Relaxed surfaces of MgNiAl4In4F30 (P-1)

Miller indices refer to the conventional cell with roughly a = 4.9 Å, b = 8.8 Å, c = 11.7 Å, alpha = 92.4°, beta = 77.8°, gamma = 73.7°. A slab's termination, or an adsorbate's site, needn't be the most stable one. Unless it was free, the lattice is the bulk crystal's, which may come from another functional.

A (1-10) slab (12 Al, 90 F, 12 In, 3 Mg and 3 Ni atoms), relaxed in r2SCAN+rVV10:
120
Lattice="11.1424 0 0 0.71 11.6554 0 0 0 25.0315" pbc="T T F"
F 4.113 0.735 7.335
F 6.508 5.453 7.282
F 0.436 3.953 7.68
F 3.115 8.678 7.673
F 9.011 9.071 7.678
F 11.37 7.472 8.032
F 7.095 0.229 8.178
F 8.755 2.865 8.175
F 2.805 2.726 8.261
F 5.117 7.207 8.346
F 9.536 5.283 8.428
F 0.954 9.822 8.437
F 1.823 0.35 8.458
F 4.455 4.804 8.524
F 6.787 9.558 8.567
In 9.456 7.314 8.825
Al 1.699 8.306 8.83
Al 3.403 1.077 8.864
In 2.182 4.515 8.906
Ni 5.939 5.726 8.887
F 2.34 6.571 8.894
In 7.003 2.132 8.995
Al 10.282 3.669 8.955
In 4.749 9.208 8.992
Al 8.414 10.313 8.951
F 9.958 11.205 9.036
Mg 0.042 0.026 9.067
F 10.877 2.005 9.179
F 7.406 6.736 9.244
F 5.033 2.01 9.296
F 6.77 4.235 9.422
F 4.802 11.154 9.487
F 0.369 4.601 9.925
F 2.924 8.921 9.997
F 9.057 8.945 10.013
F 0.738 8.038 10.398
F 2.896 1.384 10.545
F 9.389 3.598 10.54
F 5.355 6.007 10.591
F 7.804 10.886 10.561
F 2.924 4.199 10.785
F 9.733 6.534 10.831
F 1.196 11.114 10.811
F 5.499 8.771 10.881
F 7.39 1.838 10.957
F 10.093 1.15 11.911
F 5.823 3.566 12.02
F 1.45 5.843 11.989
F 10.284 10.332 11.986
F 5.179 1.052 12.104
F 0.832 3.344 12.1
F 7.792 5.611 12.084
F 4.015 10.534 12.105
F 3.464 7.957 12.21
F 8.164 8.099 12.167
In 1.445 7.849 12.373
Al 11.762 11.353 12.439
Mg 3.231 0.848 12.516
In 9.995 3.112 12.523
Al 2.321 4.28 12.487
Ni 9.157 6.675 12.516
Al 4.851 9.071 12.544
In 8.32 10.239 12.508
Al 6.553 1.998 12.592
In 5.728 5.502 12.658
F 3.708 5.394 12.821
F 1.284 0.643 12.927
F 3.158 2.817 12.927
F 10.151 5.252 12.864
F 10.523 7.74 12.948
F 6.341 10.007 12.932
F 8.031 3.019 13.046
F 5.722 7.508 13.042
F 1.349 9.785 13.011
F 7.513 0.545 13.121
F 10.925 11.513 14.075
F 5.977 2.237 14.22
F 1.673 4.58 14.151
F 8.582 6.817 14.2
F 4.249 9.152 14.247
F 1.817 7.344 14.441
F 3.567 0.312 14.486
F 10.511 2.465 14.471
F 8.926 9.752 14.491
F 6.435 5.313 14.634
F 4.248 4.43 15.034
F 9.258 4.406 15.019
F 6.804 8.75 15.107
F 2.371 2.197 15.545
F 11.545 9.115 15.609
F 2.14 11.341 15.735
F 10.909 6.615 15.787
F 7.438 11.346 15.853
Mg 6.421 1.67 15.965
F 8.357 2.145 15.996
In 2.423 4.143 16.039
In 11.312 11.219 16.037
Al 9.901 3.038 16.08
F 4.833 6.78 16.138
Ni 1.234 7.625 16.145
In 4.991 8.836 16.125
Al 8.033 9.682 16.077
Al 3.059 0.618 16.168
Al 5.474 5.044 16.202
In 8.859 6.037 16.206
F 0.385 3.793 16.464
F 2.717 8.547 16.507
F 4.64 1.345 16.573
F 6.218 3.529 16.594
F 8.779 8.068 16.603
F 2.055 6.144 16.686
F 4.367 10.625 16.77
F 10.511 1.467 16.854
F 9.56 10.486 16.857
F 6.945 5.879 17
F 9.304 4.28 17.354
F 4.058 4.673 17.359
F 6.737 9.397 17.352
F 2.349 0.96 17.696
F 0.665 7.898 17.749

A (121) slab (12 Al, 90 F, 12 In, 3 Mg and 3 Ni atoms), relaxed in r2SCAN+rVV10:
120
Lattice="11.173 0 0 0.6819 11.6455 0 0 0 24.9632" pbc="T T F"
F 7.418 2.419 6.986
F 0.766 0.074 7.143
F 3.405 4.602 7.47
F 5.561 7.99 7.495
F 5.153 10.964 7.647
F 10.03 5.942 7.676
F 6.576 4.487 8.245
F 9.592 0.095 8.338
F 5.106 2.271 8.256
F 11.128 2.295 8.326
F 9.568 8.872 8.318
F 3.484 9.29 8.268
F 1.102 4.848 8.385
F 7.873 7.021 8.427
F 2.8 6.734 8.546
Al 0.121 0.461 8.646
Al 6.914 2.61 8.577
Al 5.291 9.41 8.627
In 10.328 4.13 8.807
In 5.977 6.353 8.839
F 7.013 9.746 8.817
Mg 8.731 10.719 8.869
In 3.931 0.803 9
F 7.023 0.838 9.035
Ni 2.759 4.957 9.024
Al 9.54 7.223 8.977
F 8.62 3.068 9.146
In 1.846 8.504 9.172
F 1.932 0.698 9.266
F 11.341 7.373 9.315
F 0.961 10.299 9.274
F 2.729 3.275 9.449
F 4.407 5.147 9.648
F 5.167 8.057 9.815
F 9.494 5.65 9.934
F 4.857 10.538 10.047
F 6.478 3.057 10.331
F 10.897 0.844 10.408
F 9.147 7.916 10.618
F 2.12 5.436 10.683
F 9.213 10.608 10.718
F 4.332 1.506 10.849
F 11.124 3.709 10.829
F 6.768 6.118 10.763
F 2.58 8.222 11.026
F 8.061 1.237 11.778
F 1.976 10.474 11.936
F 6.96 10.928 11.928
F 2.039 1.722 12.011
F 8.906 4.143 11.954
F 4.543 6.409 11.979
F 10.799 5.895 12.134
F 11.5 8.608 12.079
F 3.792 3.553 12.157
F 6.299 8.308 12.179
In 7.12 2.983 12.292
Al 8.675 11.143 12.286
In 0.347 0.607 12.358
Al 6.287 6.559 12.429
Al 3.77 1.757 12.534
Ni 10.615 4.158 12.482
Mg 5.369 9.981 12.482
In 9.71 7.709 12.605
In 2.937 5.333 12.671
Al 2.063 8.818 12.677
F 3.758 0.008 12.785
F 10.43 2.421 12.83
F 6.265 4.763 12.806
F 10.412 11.353 12.884
F 5.513 1.907 12.985
F 1.151 4.173 13.009
F 8.018 6.594 12.953
F 3.779 9.034 13.035
F 8.763 9.487 13.027
F 1.995 7.079 13.185
F 7.476 0.094 13.937
F 10.106 4.607 14.135
F 5.724 6.81 14.114
F 3.289 2.198 14.2
F 1.525 9.354 14.246
F 0.91 0.4 14.345
F 7.937 2.88 14.28
F 3.579 5.259 14.632
F 10.333 7.472 14.555
F 5.881 9.423 14.916
F 0.562 2.666 15.029
F 4.89 0.259 15.148
F 5.65 3.169 15.315
F 7.328 5.041 15.514
F 9.889 0.943 15.648
F 8.124 7.618 15.697
F 9.778 9.663 15.689
F 1.437 5.249 15.817
In 8.893 11.457 15.792
Ni 7.298 3.359 15.939
F 3.034 7.478 15.928
Al 0.517 1.093 15.986
In 6.126 7.513 15.963
In 4.08 1.963 16.124
Mg 2.007 9.242 16.094
F 3.726 10.216 16.146
In 10.902 4.186 16.156
Al 9.935 7.855 16.317
Al 5.447 10.551 16.336
F 7.256 1.583 16.418
Al 3.143 5.706 16.386
F 2.184 1.296 16.537
F 8.955 3.468 16.578
F 10.102 6.022 16.637
F 11.638 8.221 16.625
F 1.17 11.089 16.645
F 3.48 3.83 16.719
F 4.951 6.046 16.708
F 7.254 10.672 16.695
F 11.199 2.374 17.288
F 5.585 8.997 17.316
F 4.496 0.326 17.468
F 6.651 3.714 17.493
F 9.29 8.242 17.82
F 2.639 5.897 17.977

A (110) slab (12 Al, 90 F, 12 In, 3 Mg and 3 Ni atoms), relaxed in r2SCAN+rVV10:
120
Lattice="8.7436 0 0 -1.88 11.5247 0 0 0 28.431" pbc="T T F"
F -0.974 10.399 6.82
F 2.789 9.085 6.947
F 4.291 6.119 7.366
F 4.388 3.524 7.624
F 3.292 0.766 8.035
In 3.69 7.897 8.15
F 0.598 6.487 8.274
F 6.371 2.175 8.536
In -0.147 10.971 8.469
F 0.518 8.903 8.574
F 0.385 1.073 8.67
Al 4.508 4.885 8.694
F 5.189 9.088 8.835
Mg 4.434 2.034 8.948
F 2.664 4.895 8.918
F 6.212 5.313 8.989
Al 7.738 1.739 9.431
F -0.097 3.324 9.385
F 7.031 0.063 9.603
F -1.211 7.46 9.69
Ni 0.549 7.515 9.657
F 2.303 7.639 9.696
F 4.392 6.52 9.804
F 4.6 3.744 10.029
F -1.587 10.177 9.957
F 2.432 2.228 10.244
F 0.841 11.107 10.263
Al 5.452 9.982 10.398
In 1.525 4.12 10.455
F 4.585 1.108 10.672
F 0.603 6.062 10.72
F 3.638 9.736 10.728
In 6.23 6.393 10.967
F 7.445 2.024 11.121
F 0.593 8.588 11.129
F 7.177 4.623 11.333
F 5.723 8.402 11.258
Al 3.019 0.905 11.474
F 2.966 4.817 11.743
F 1.228 0.738 11.85
F 5.56 10.841 11.957
F 0.484 3.503 12.13
F 3.029 7.273 12.241
In 2.298 9.171 12.26
Al 7.446 3.267 12.495
F 5.102 5.935 12.623
F 1.553 11.042 12.572
F 3.27 2.022 12.77
F 5.768 3.034 12.781
F -1.003 7.13 12.84
F -1.018 9.624 13.125
Al 3.396 5.75 13.22
In 0.001 0.054 13.363
F 7.898 1.912 13.578
F 1.629 5.714 13.64
F 7.603 4.467 13.813
F 3.577 9.638 13.806
F 1.005 8.378 13.853
Mg 4.574 2.489 14.216
F 3.767 4.334 14.167
Ni -0.738 8.251 14.216
F 5.381 0.644 14.264
F 1.545 0.511 14.618
F 3.69 6.864 14.625
F 6.263 8.125 14.578
F 5.639 10.789 14.791
F 1.25 3.066 14.853
In 0.403 4.924 15.068
Al 3.872 10.753 15.211
F -0.458 6.878 15.306
F -0.473 9.373 15.591
F 3.38 1.944 15.65
F 5.878 2.956 15.661
F 2.166 10.567 15.808
Al 1.702 1.711 15.936
F 5.714 5.461 15.859
In 4.97 7.331 16.171
F 4.239 9.23 16.19
F -0.08 1.475 16.301
F 1.708 5.662 16.474
F 7.92 4.239 16.581
F 6.182 0.161 16.688
Al 6.129 4.073 16.957
F 1.971 0.355 17.098
F 1.544 8.1 17.173
F 1.703 2.954 17.31
F 6.675 7.915 17.302
In 1.038 10.11 17.464
F 3.63 6.767 17.703
F 6.665 10.441 17.711
F 4.563 3.87 17.759
In 7.622 0.858 17.976
Al 1.815 6.52 18.033
F 6.716 2.75 18.187
F 6.427 5.395 18.168
F 4.547 1.233 18.402
F 0.111 6.326 18.474
F 2.876 9.982 18.627
F 4.965 8.863 18.735
F -0.265 9.043 18.741
F 2.117 4.915 18.828
Ni 6.719 8.988 18.774
F 0.502 1.653 19.046
Al 1.41 3.239 19
F 1.055 11.19 19.442
F 6.484 0.082 19.513
Mg 4.714 2.944 19.483
F 2.079 7.415 19.596
Al 4.64 0.093 19.737
F 0.019 3.905 19.761
F 2.777 2.803 19.896
F 6.749 7.6 19.857
In 7.415 5.531 19.962
F 6.669 10.015 20.157
In 3.578 8.606 20.281
F 5.855 4.212 20.396
F 4.76 1.454 20.807
F 2.977 10.383 21.065
F 4.478 7.417 21.484
F -0.502 6.103 21.611

A (01-3) slab (12 Al, 90 F, 12 In, 3 Mg and 3 Ni atoms), relaxed in r2SCAN+rVV10 with the first 50 atoms held:
120
Lattice="4.907 0 0 0.0418 26.4818 0 0 0 25.0063" pbc="T T F"
F 3.178 13.47 10.523
F 3.225 23.974 10.503
F 3.122 8.06 10.574
F 3.118 18.795 10.587
F 3.16 2.807 10.652
F 4.261 0.11 10.827
F 4.258 10.845 10.84
F 4.219 16.098 10.762
F 4.202 5.434 10.891
F 4.196 21.413 10.912
F 1.476 10.121 11.941
F 1.439 15.357 11.876
F 1.468 4.792 12.001
F 0.737 7.196 11.977
F 0.81 12.569 11.977
F 0.911 17.819 11.962
F 0.72 1.887 12.075
F 1.454 20.553 12.065
F 0.807 23.025 12.094
F 1.528 25.876 12.081
Al 4.873 0.275 12.441
Al 4.928 16.4 12.438
In 2.52 24.097 12.411
In 2.427 2.915 12.533
Ni 4.905 5.664 12.503
In 2.476 8.413 12.474
Mg 2.472 18.905 12.503
Al 0.029 11.053 12.565
In 2.424 13.712 12.596
Al 4.923 21.41 12.569
F 4.182 9.44 12.931
F 3.417 11.933 12.925
F 4.138 14.784 12.913
F 3.491 17.256 12.942
F 4.166 4.132 13.029
F 3.435 6.536 13.006
F 4.034 19.99 13.044
F 4.135 25.241 13.03
F 3.426 1.206 13.066
F 3.505 22.452 13.13
F 0.701 5.893 14.115
F 0.749 16.397 14.095
F 0.645 0.482 14.166
F 0.641 11.218 14.179
F 0.725 21.711 14.244
F 1.781 3.268 14.432
F 1.743 8.521 14.354
F 1.826 19.014 14.419
F 1.719 13.836 14.504
F 1.767 24.339 14.483
F 2.151 13.127 7.149
F 1.69 23.706 7.212
F 1.92 7.571 7.275
F 1.223 3.587 7.656
F 1.404 17.553 7.7
F 3.529 9.342 8.337
F 3.561 14.813 8.331
F 3.808 17.525 8.294
F 3.25 19.925 8.289
F 3.809 22.778 8.272
F 3.445 25.315 8.323
F 3.625 1.673 8.38
F 4.166 12.328 8.355
F 4.114 6.816 8.505
F 3.322 4.182 8.58
In 0.239 5.048 8.849
Al 2.605 7.766 8.8
Ni 2.671 13.307 8.784
Al 2.422 23.935 8.764
In 0.26 16.167 8.942
Mg 4.723 0.038 8.973
F 1.308 1.261 9.036
Al 2.311 2.696 8.957
In 0.104 10.558 9.012
Al 2.436 18.41 9.02
In 4.78 21.177 9.016
F 1.178 14.244 9.125
F 1.839 11.713 9.197
F 0.958 19.444 9.244
F 1.215 8.916 9.327
F 1.554 22.331 9.328
F 1.099 24.984 9.328
F 1.739 6.313 9.473
F 1.907 16.875 9.868
F 1.037 3.545 9.993
F 3.866 7.782 15.013
F 3.037 20.935 15.138
F 3.164 5.015 15.533
F 3.687 2.412 15.679
F 3.845 12.826 15.678
F 3.391 15.478 15.679
F 3.987 18.365 15.763
F 3.106 26.096 15.81
F 3.767 23.566 15.881
In 4.799 0.77 15.994
Al 2.592 8.632 16.049
F 3.594 10.067 15.971
Mg 0.179 11.29 16.033
In 0.164 16.632 15.99
Al 2.508 19.399 15.986
In 4.685 21.642 16.064
Al 2.298 3.562 16.206
In 4.664 6.28 16.157
Al 2.522 13.874 16.243
Ni 2.273 24.503 16.222
F 1.58 7.146 16.426
F 0.789 4.511 16.501
F 1.278 9.654 16.626
F 1.374 1.985 16.669
F 1.499 12.494 16.684
F 1.136 15.032 16.735
F 1.695 17.885 16.717
F 1.136 20.284 16.712
F 1.383 22.997 16.675
F 0.778 25.481 16.651
F 3.54 20.257 17.307
F 3.679 7.74 17.35
F 2.982 3.756 17.731
F 3.255 14.103 17.795
F 2.794 24.682 17.857

A (011) slab (8 Al, 60 F, 8 In, 2 Mg and 2 Ni atoms), relaxed in r2SCAN+rVV10:
80
Lattice="4.907 0 0 -0.0507 14.8695 0 0 0 27.0576" pbc="T T F"
F 2.755 10.671 6.374
F 1.555 13.075 7.415
F 1.554 5.371 7.515
F 4.188 6.814 7.917
Al 2.635 10.134 7.904
F 1.869 8.587 7.965
F 4.143 14.752 8.339
F 1.503 0.683 8.368
Al 0.654 13.718 8.618
In 2.363 6.708 8.736
F 4.129 9.901 8.674
F 3.131 2.666 8.984
F 1.736 10.945 9.09
In 4.896 1.654 9.272
F 4.573 12.477 9.32
F 0.849 3.584 9.415
F 3.08 4.938 9.888
F 0.812 6.481 10.146
Mg 0.117 10.749 10.227
F 1.399 14.024 10.225
Ni 2.36 3.453 10.429
F 3.37 7.595 10.441
F 4.043 0.59 10.807
F 0.675 8.958 10.82
F 1.597 1.849 10.951
F 3.406 10.626 11.334
F 3.878 3.15 11.407
Al -0.023 7.454 11.372
F 1.082 11.661 11.692
F 1.614 4.273 11.831
In 2.339 14.824 11.894
F 4.165 5.911 12.161
F 3.227 13.028 12.217
F 1.41 7.103 12.504
Al 2.53 11.386 12.631
F 4.161 8.318 12.824
F 0.618 14.79 12.993
In 4.796 4.216 13.101
F 3.307 1.07 13.336
F 1.846 9.884 13.393
F 0.542 2.353 13.665
F 3.988 11.166 13.722
In 2.499 8.021 13.957
F 1.72 12.316 14.064
F 3.134 3.919 14.234
Al 4.766 0.851 14.426
F 0.978 5.134 14.554
F 4.018 14.078 14.841
F 3.131 6.325 14.897
F 0.774 7.963 15.226
In -0.001 12.282 15.164
F 1.306 0.576 15.366
F 3.889 1.61 15.724
Al 2.412 4.783 15.685
F 3.418 9.087 15.65
F 0.792 10.388 16.107
F 1.714 3.279 16.238
F 3.253 11.646 16.251
F 3.926 4.642 16.617
Ni 0.028 8.783 16.629
Mg 2.271 1.488 16.83
F 0.939 13.082 16.833
F 1.577 5.755 16.911
F 4.216 7.298 17.169
F 1.539 8.653 17.643
F 2.672 14.629 17.738
In 2.399 10.583 17.786
F 0.652 1.291 17.967
F 4.164 9.57 18.074
In 0.025 5.528 18.322
F 3.167 2.336 18.384
Al 1.684 13.388 18.44
F 0.885 11.553 18.69
F 3.101 12.354 18.718
F 0.52 3.65 19.093
F 3.108 5.422 19.141
Al 4.66 2.102 19.154
F 0.835 6.866 19.543
F 0.783 14.031 19.643
F 4.54 1.565 20.684

A (1-10) slab (20 Al, 150 F, 20 In, 5 Mg and 5 Ni atoms), relaxed in r2SCAN+rVV10 with the first 78 atoms held:
200
Lattice="11.1424 0 0 0.71 11.6554 0 0 0 32.2201" pbc="T T F"
Al 6.531 2.036 12.622
In 9.992 3.056 12.551
Al 2.302 4.264 12.591
In 5.679 5.513 12.601
F 1.298 0.624 12.916
F 7.546 0.598 13.042
F 3.113 2.799 13.043
F 7.993 3.103 12.992
F 5.732 7.517 12.962
F 10.556 7.648 13.036
F 1.444 9.771 13.021
F 6.354 9.936 12.981
F 9.984 5.21 13.078
F 3.687 5.365 13.062
F 8.433 6.87 14.13
F 4.152 9.111 14.109
F 11.053 11.447 14.115
F 1.596 4.529 14.229
F 5.998 2.241 14.267
F 3.696 0.303 14.359
F 8.808 9.669 14.397
F 10.493 2.752 14.511
F 6.252 5.088 14.516
F 1.971 7.328 14.495
F 11.562 8.988 15.548
F 2.148 1.945 15.584
F 4.05 4.262 15.645
F 8.96 4.428 15.605
F 10.99 6.55 15.59
F 6.717 8.834 15.564
F 2.411 11.095 15.634
F 7.291 11.399 15.583
F 8.396 1.92 15.71
F 4.672 6.682 15.664
Al 3.163 0.507 16.004
In 4.725 8.686 16.025
Al 8.102 9.935 16.035
Mg 6.463 1.695 16.11
In 2.081 3.903 16.145
Ni 1.246 7.523 16.11
In 11.554 11.143 16.075
Al 9.762 2.884 16.216
Al 5.534 5.111 16.185
In 8.91 6.361 16.195
F 4.529 1.471 16.51
F 10.777 1.446 16.636
F 6.345 3.647 16.637
F 11.224 3.951 16.586
F 8.963 8.365 16.556
F 2.645 8.496 16.63
F 4.675 10.618 16.615
F 9.585 10.784 16.575
F 2.073 6.058 16.672
F 6.918 6.212 16.656
F 2.432 0.639 17.709
F 0.522 7.718 17.725
F 7.383 9.959 17.704
F 4.827 5.377 17.824
F 9.229 3.088 17.862
F 6.927 1.15 17.953
F 0.897 10.517 17.991
F 2.582 3.599 18.105
F 9.483 5.935 18.111
F 5.202 8.176 18.09
F 3.651 9.836 19.142
F 4.932 0.288 19.228
F 9.812 0.591 19.177
F 5.379 2.793 19.179
F 7.282 5.11 19.239
F 1.049 5.276 19.199
F 3.079 7.398 19.185
F 9.948 9.682 19.158
F 0.485 2.767 19.304
F 7.903 7.529 19.258
Al 6.394 1.355 19.598
In 7.956 9.533 19.619
Al 11.333 10.783 19.629
In 2.933 0.335 19.669
F 4.087 0.766 7.285
F 6.548 5.452 7.277
F 3.125 8.661 7.641
F 0.478 3.96 7.733
F 9.044 9.05 7.657
F 7.12 0.238 8.141
F 11.41 7.455 8.061
F 8.802 2.869 8.201
F 2.82 2.753 8.282
F 5.149 7.22 8.308
F 0.965 9.821 8.428
F 1.842 0.356 8.465
F 4.472 4.815 8.507
F 9.568 5.281 8.466
F 6.817 9.564 8.511
Al 3.425 1.095 8.837
Al 1.73 8.319 8.832
Ni 5.958 5.738 8.87
In 9.492 7.303 8.852
In 4.774 9.231 8.93
Al 8.448 10.313 8.901
In 7.035 2.136 8.986
Al 10.33 3.67 8.993
In 2.236 4.53 8.987
F 2.391 6.59 8.956
F 9.981 11.221 9.001
Mg 0.064 0.024 9.077
F 5.056 2.02 9.239
F 10.918 2.006 9.227
F 7.427 6.744 9.244
F 6.778 4.25 9.423
F 4.847 11.178 9.435
F 0.413 4.625 9.967
F 2.957 9.001 9.952
F 9.123 8.968 9.981
F 0.788 8.05 10.418
F 2.93 1.412 10.528
F 7.819 10.886 10.51
F 9.436 3.604 10.572
F 5.325 6.031 10.556
F 5.545 8.792 10.814
F 1.188 11.087 10.82
F 7.377 1.878 10.946
F 2.966 4.261 10.896
F 9.815 6.499 10.884
F 10.086 1.1 11.948
F 5.748 3.564 11.996
F 7.757 5.682 12.008
F 10.309 10.277 12.04
F 4.052 10.536 12.015
F 5.189 1.062 12.09
F 0.83 3.342 12.112
F 1.427 5.828 12.105
F 3.478 7.905 12.087
F 8.243 8.129 12.071
In 1.462 7.841 12.392
Mg 3.248 0.852 12.466
Ni 9.141 6.674 12.523
Al 4.861 9.063 12.457
In 8.303 10.29 12.469
Al 11.78 11.314 12.461
Ni 4.494 8.373 19.697
Mg 9.677 2.539 19.754
Al 1.855 3.733 19.759
In 5.332 4.756 19.751
Al 8.774 5.983 19.763
In 1.03 7.206 19.828
F 0.953 0.049 20.109
F 7.736 2.328 20.13
F 5.393 6.917 20.149
F 10.157 7.141 20.134
F 1.066 9.218 20.115
F 9.583 4.51 20.205
F 3.326 4.769 20.18
F 5.879 9.365 20.212
F 7.887 11.482 20.224
F 2.839 2.29 20.272
F 5.548 1.513 21.274
F 3.82 8.548 21.337
F 10.669 10.785 21.324
F 1.305 3.959 21.4
F 8.09 6.254 21.406
F 4.199 11.442 21.648
F 9.995 1.979 21.692
F 5.816 4.16 21.71
F 8.31 9.016 21.664
F 1.705 6.996 21.802
F 4.512 6.079 22.239
F 10.678 6.045 22.268
F 2.08 10.422 22.253
F 8.788 3.869 22.785
F 6.857 10.797 22.797
F 2.007 1.385 22.993
F 7.869 1.371 22.981
F 6.208 8.302 22.976
Mg 1.718 3.367 23.143
In 5.89 1.255 23.234
F 3.654 3.825 23.22
In 11.4 10.516 23.233
Al 3.305 11.376 23.227
Al 5.187 4.733 23.319
In 8.861 5.815 23.29
F 11.244 8.456 23.264
Al 9.5 2.296 23.383
Al 0.762 6.727 23.388
In 4.143 7.743 23.369
Ni 7.677 9.309 23.35
F 6.818 5.482 23.709
F 9.163 10.232 23.713
F 11.083 3.035 23.755
F 1.528 5.225 23.792
F 4.067 9.766 23.754
F 10.105 0.638 23.938
F 8.486 7.826 23.912
F 4.123 0.522 24.019
F 5.805 3.153 24.079
F 2.226 7.591 24.159
F 2.015 11.086 24.487
F 4.592 5.997 24.563
F 10.511 6.385 24.579
F 8.838 2.625 24.935
F 7.087 9.594 24.943

A (121) slab (20 Al, 150 F, 20 In, 5 Mg and 5 Ni atoms), relaxed in r2SCAN+rVV10 with the first 78 atoms held:
200
Lattice="11.173 0 0 0.6819 11.6455 0 0 0 32.1382" pbc="T T F"
In 2.953 5.327 12.537
Al 6.34 6.576 12.523
In 9.717 7.762 12.574
Al 2.072 8.796 12.579
F 3.719 0.066 12.891
F 3.775 8.899 12.926
F 10.437 11.307 12.937
F 5.426 1.978 13.009
F 10.513 2.452 12.955
F 1.138 4.219 13.018
F 6.306 4.773 13.002
F 8.073 6.58 13.023
F 1.937 7.009 13.012
F 8.721 9.478 13.037
F 7.574 0.104 14.089
F 3.191 2.348 14.085
F 10.073 4.629 14.112
F 5.817 6.906 14.206
F 1.54 9.27 14.174
F 0.997 0.577 14.345
F 7.914 2.854 14.439
F 5.955 9.859 14.376
F 3.623 5.136 14.465
F 10.412 7.38 14.462
F 4.876 0.475 15.539
F 9.914 0.903 15.527
F 0.508 2.711 15.549
F 5.675 3.265 15.532
F 1.388 5.506 15.541
F 9.948 9.651 15.514
F 7.474 5.032 15.595
F 8.231 7.822 15.614
F 3.721 10.23 15.625
F 3.095 7.418 15.66
Al 0.474 0.908 16.028
In 3.861 2.157 16.013
Al 5.424 10.333 15.972
In 8.952 11.368 15.976
Ni 7.372 3.326 16.069
In 10.883 4.494 16.125
Al 3.097 5.744 16.111
Mg 2.126 9.148 16.069
In 6.474 6.929 16.162
Al 10.002 7.964 16.166
F 7.27 1.619 16.543
F 0.532 8.067 16.513
F 7.195 10.475 16.524
F 1.158 10.879 16.478
F 2.183 1.145 16.597
F 9.069 3.387 16.606
F 3.063 3.941 16.589
F 4.83 5.748 16.611
F 9.868 6.176 16.6
F 5.478 8.646 16.624
F 11.121 1.515 17.673
F 6.83 3.797 17.699
F 5.014 10.917 17.676
F 2.575 6.074 17.793
F 9.471 8.438 17.762
F 9.609 11.391 17.933
F 4.671 2.022 18.026
F 7.17 6.548 18.05
F 2.713 9.027 17.964
F 0.38 4.304 18.053
F 6.671 0.071 19.115
F 8.438 1.878 19.136
F 2.433 2.432 19.12
F 9.318 4.674 19.129
F 6.705 8.818 19.101
F 2.316 11.288 19.126
F 4.231 4.2 19.183
F 11.025 6.585 19.247
F 4.989 6.99 19.202
F 11.651 9.398 19.213
Al 8.404 0.076 19.615
In 0.618 1.325 19.601
Al 2.181 9.501 19.56
In 5.709 10.535 19.564
F 0.679 0.027 7.122
F 7.442 2.406 7.053
F 3.39 4.552 7.41
F 5.573 7.941 7.529
F 5.176 10.92 7.627
F 9.995 5.902 7.662
F 3.482 9.257 8.215
F 5.105 2.248 8.279
F 11.087 2.261 8.317
F 6.579 4.456 8.319
F 1.07 4.787 8.304
F 9.551 8.853 8.325
F 9.55 0.069 8.382
F 2.743 6.698 8.445
F 7.858 6.993 8.438
Al 0.086 0.431 8.646
Al 6.905 2.586 8.639
Al 5.282 9.368 8.631
In 10.299 4.095 8.804
Ni 2.721 4.926 8.948
In 5.988 6.326 8.927
F 6.999 9.708 8.865
In 3.92 0.757 8.966
Al 9.527 7.195 8.965
Mg 8.706 10.693 8.95
F 7.001 0.821 9.095
In 1.814 8.481 9.07
F 1.916 0.677 9.199
F 8.606 3.033 9.228
F 11.323 7.335 9.275
F 0.944 10.276 9.265
F 2.706 3.249 9.392
F 4.352 5.15 9.618
F 5.134 8.024 9.836
F 9.474 5.62 9.924
F 4.818 10.51 10.018
F 10.898 0.825 10.416
F 6.446 3.034 10.396
F 2.062 5.417 10.593
F 9.125 7.899 10.598
F 4.334 1.418 10.831
F 11.112 3.669 10.839
F 9.184 10.655 10.803
F 6.787 6.033 10.85
F 2.56 8.215 10.915
F 8.09 1.282 11.93
F 2.002 1.713 11.924
F 2.014 10.485 11.914
F 3.774 3.543 11.989
F 8.898 4.084 11.977
F 4.617 6.388 12.023
F 11.494 8.638 11.981
F 6.95 11.022 11.999
F 10.749 5.883 12.075
F 6.351 8.289 12.135
In 0.332 0.579 12.372
In 7.08 3.001 12.355
Al 8.659 11.167 12.404
Al 3.717 1.765 12.462
Ni 10.613 4.16 12.479
Mg 5.379 9.978 12.555
Mg 10.047 8.319 19.583
Ni 4.131 2.491 19.659
Al 11.027 4.887 19.677
Al 6.766 7.13 19.735
In 7.664 3.651 19.783
In 3.239 6.072 19.766
F 9.075 10.008 20.003
F 10.128 0.264 20.115
F 3.995 0.769 20.063
F 10.97 3.109 20.149
F 8.476 7.275 20.139
F 5.846 2.568 20.162
F 1.569 4.938 20.214
F 6.654 5.369 20.208
F 2.239 7.812 20.224
F 3.932 9.659 20.157
F 1.693 10.082 21.223
F 7.957 0.618 21.288
F 3.632 2.982 21.299
F 10.41 5.233 21.307
F 6.242 7.642 21.335
F 1.509 1.235 21.545
F 6.301 10.398 21.54
F 8.298 3.617 21.742
F 3.846 5.826 21.722
F 10.608 7.787 22.12
F 5.27 1.031 22.214
F 10.292 10.273 22.302
F 10.392 1.502 22.52
F 0.865 3.403 22.746
F 6.138 3.619 22.91
F 1.655 5.975 22.94
F 3.308 8.021 22.873
F 4.103 10.962 22.863
F 7.743 5.831 23.043
In 2.439 9.816 23.068
In 8.756 0.326 23.211
Ni 0.85 1.725 23.19
In 10.824 5.894 23.173
Mg 6.72 7.604 23.188
Al 5.899 11.102 23.173
In 4.445 2.556 23.334
F 8.427 8.589 23.273
Al 7.839 4.065 23.5
Al 3.485 6.221 23.492
Al 10.144 8.929 23.507
F 7.568 11.304 23.701
F 1.51 11.599 23.693
F 2.501 1.865 23.835
F 8.165 2.195 23.819
F 3.657 4.391 23.821
F 5.195 6.582 23.756
F 5.875 9.444 23.813
F 9.639 4.403 23.86
F 0.771 9.04 23.923
F 4.749 0.75 24.476
F 10.25 7.377 24.511
F 9.853 10.356 24.61
F 0.181 2.099 24.728
F 2.892 6.624 25.016
F 7.302 4.245 25.086
